Relaxed structures: Fm-3m Co(111) on P-4m2 HgCdTe2(100) [zincblende (110)]

11 cells of Co(111) on 2 of HgCdTe2(100), with [2-31] along [001]; the film is strained by +4.9% and −1.4% in the plane and −1.9% along its normal. The learned potential PET-MAD placed the film on the substrate, for up to three pairs of terminations. DFT then relaxed up to 6 Å on each side of the interface, with the rest of the substrate held and the rest of the film rigid, and the same atoms of each slab alone.

The strained slab of Fm-3m Co(111) alone (Co66), relaxed in r2SCAN+rVV10:
66
Lattice="0 6.5552 0 -9.2178 0 0 0 0 23.04" pbc="T T F"
Co -2.865 0.544 6.577
Co -0.351 1.139 6.577
Co -7.055 1.735 6.577
Co -4.541 2.331 6.577
Co -2.027 2.927 6.577
Co -8.731 3.523 6.577
Co -6.217 4.119 6.577
Co -3.703 4.715 6.577
Co -1.19 5.311 6.577
Co -7.893 5.907 6.577
Co -5.379 6.503 6.577
Co -1.461 0.177 8.496
Co -8.165 0.773 8.496
Co -5.651 1.369 8.496
Co -3.137 1.965 8.496
Co -0.623 2.561 8.496
Co -7.327 3.157 8.496
Co -4.813 3.753 8.496
Co -2.299 4.349 8.496
Co -9.002 4.945 8.496
Co -6.489 5.54 8.496
Co -3.975 6.136 8.496
Co -6.752 0.395 10.518
Co -4.238 0.991 10.518
Co -1.724 1.587 10.518
Co -8.428 2.183 10.518
Co -5.914 2.779 10.518
Co -3.4 3.375 10.518
Co -0.886 3.971 10.518
Co -7.59 4.567 10.518
Co -5.076 5.163 10.518
Co -2.562 5.758 10.518
Co -0.048 6.354 10.518
Co -5.35 0.01 12.512
Co -2.836 0.606 12.512
Co -0.322 1.202 12.512
Co -7.026 1.798 12.512
Co -4.512 2.394 12.512
Co -1.998 2.99 12.512
Co -8.702 3.586 12.512
Co -6.188 4.182 12.512
Co -3.674 4.778 12.512
Co -1.16 5.374 12.512
Co -7.864 5.97 12.512
Co -1.44 0.209 14.495
Co -8.143 0.805 14.495
Co -5.63 1.401 14.495
Co -3.116 1.997 14.495
Co -0.602 2.593 14.495
Co -7.306 3.189 14.495
Co -4.792 3.785 14.495
Co -2.278 4.38 14.495
Co -8.982 4.976 14.495
Co -6.468 5.572 14.495
Co -3.954 6.168 14.495
Co -6.747 0.408 16.478
Co -4.233 1.004 16.478
Co -1.719 1.599 16.478
Co -8.423 2.195 16.478
Co -5.909 2.791 16.478
Co -3.395 3.387 16.478
Co -0.881 3.983 16.478
Co -7.585 4.579 16.478
Co -5.071 5.175 16.478
Co -2.557 5.771 16.478
Co -0.043 6.367 16.478

The interface (Cd10Co66Hg10Te20), relaxed in r2SCAN+rVV10:
106
Lattice="0 6.5552 0 -9.2178 0 0 0 0 46.08" pbc="T T F"
Te -6.916 4.779 6.51
Te -2.307 4.779 6.51
Hg -4.61 6.106 7.309
Hg -0.001 6.106 7.309
Cd -6.911 3.359 8.951
Cd -2.302 3.359 8.951
Te -9.216 1.704 9.053
Te -4.607 1.704 9.053
Hg -4.609 0 11.333
Hg 0 0 11.333
Te -6.913 4.909 11.333
Te -2.304 4.909 11.333
Te -4.609 1.646 13.637
Te 0 1.646 13.637
Cd -6.913 3.278 13.637
Cd -2.304 3.278 13.637
Hg -4.609 0 15.942
Hg 0 0 15.942
Te -6.913 4.909 15.942
Te -2.304 4.909 15.942
Te -4.609 1.646 18.246
Te 0 1.646 18.246
Cd -6.913 3.278 18.246
Cd -2.304 3.278 18.246
Hg -4.609 0 20.551
Hg 0 0 20.551
Te -6.913 4.909 20.551
Te -2.304 4.909 20.551
Te -4.609 1.646 22.855
Te 0 1.646 22.855
Cd -6.913 3.278 22.855
Cd -2.304 3.278 22.855
Hg -9.11 6.287 24.882
Te -2.375 5.022 25.011
Te -6.82 4.794 25.215
Hg -4.699 0.17 25.314
Te -0.178 1.126 27.488
Te -4.431 1.961 27.492
Cd -7.231 3.213 27.476
Cd -2.048 3.943 27.498
Co -9.095 6.073 29.603
Co -6.595 0.1 29.72
Co -4.082 0.662 29.676
Co -1.608 1.327 29.665
Co -8.225 1.962 29.682
Co -5.784 2.52 29.686
Co -3.237 3.121 29.704
Co -0.677 3.735 29.722
Co -4.93 4.899 29.705
Co -2.408 5.473 29.716
Co -7.423 4.344 29.795
Co -2.657 0.364 31.634
Co -0.161 0.973 31.593
Co -6.849 1.561 31.629
Co -4.341 2.14 31.622
Co -1.831 2.751 31.638
Co -3.514 4.54 31.639
Co -0.971 5.146 31.632
Co -5.192 6.316 31.634
Co -8.526 3.342 31.673
Co -6.002 3.935 31.663
Co -7.705 5.759 31.652
Co -1.237 0.035 33.642
Co -2.073 4.206 33.645
Co -7.95 0.635 33.652
Co -5.428 1.222 33.652
Co -2.918 1.818 33.653
Co -0.407 2.41 33.654
Co -7.103 3.011 33.664
Co -4.587 3.603 33.657
Co -8.779 4.8 33.66
Co -6.272 5.394 33.656
Co -3.753 5.993 33.654
Co -6.521 0.292 35.651
Co -4.008 0.888 35.651
Co -1.494 1.484 35.651
Co -8.197 2.08 35.651
Co -5.684 2.676 35.651
Co -3.17 3.272 35.651
Co -0.656 3.868 35.651
Co -7.359 4.464 35.651
Co -4.845 5.06 35.651
Co -2.332 5.656 35.651
Co -9.035 6.252 35.651
Co -2.611 0.491 37.634
Co -0.097 1.087 37.634
Co -6.801 1.683 37.634
Co -4.287 2.279 37.634
Co -1.773 2.875 37.634
Co -8.477 3.471 37.634
Co -5.963 4.067 37.634
Co -3.449 4.663 37.634
Co -0.935 5.258 37.634
Co -7.639 5.854 37.634
Co -5.125 6.45 37.634
Co -1.214 0.094 39.617
Co -7.918 0.69 39.617
Co -5.404 1.286 39.617
Co -2.89 1.882 39.617
Co -0.376 2.478 39.617
Co -7.08 3.073 39.617
Co -4.566 3.669 39.617
Co -2.052 4.265 39.617
Co -8.756 4.861 39.617
Co -6.242 5.457 39.617
Co -3.728 6.053 39.617
